Relaxed crystal structures

Pt4Cd4Si (Cmmm), relaxed in r2SCAN:
{"group": "Cmmm", "cell": {"a": 4.074, "b": 18.824, "c": 4.075}, "sites": [["Si", "2a", 0, 0, 0], ["Pt", "4i", 0, 0.4248, 0], ["Pt", "4j", 0, 0.0752, 0.5], ["Cd", "4i", 0, 0.187, 0], ["Cd", "4j", 0, 0.319, 0.5]]}

Pt4Pb2Si (I4/mmm), relaxed in r2SCAN:
{"group": "I4/mmm", "cell": {"a": 3.906, "c": 19.248}, "sites": [["Si", "2a", 0, 0, 0], ["Pt", "8g", 0, 0.5, 0.0762], ["Pb", "4e", 0, 0, 0.3158]]}

PtInSi (R-3m), relaxed in r2SCAN:
{"group": "R-3m", "cell": {"a": 4.199, "c": 22.108}, "sites": [["Pt", "6c", 0, 0, 0.2644], ["In", "6c", 0, 0, 0.1271], ["Si", "6c", 0, 0, 0.3725]]}
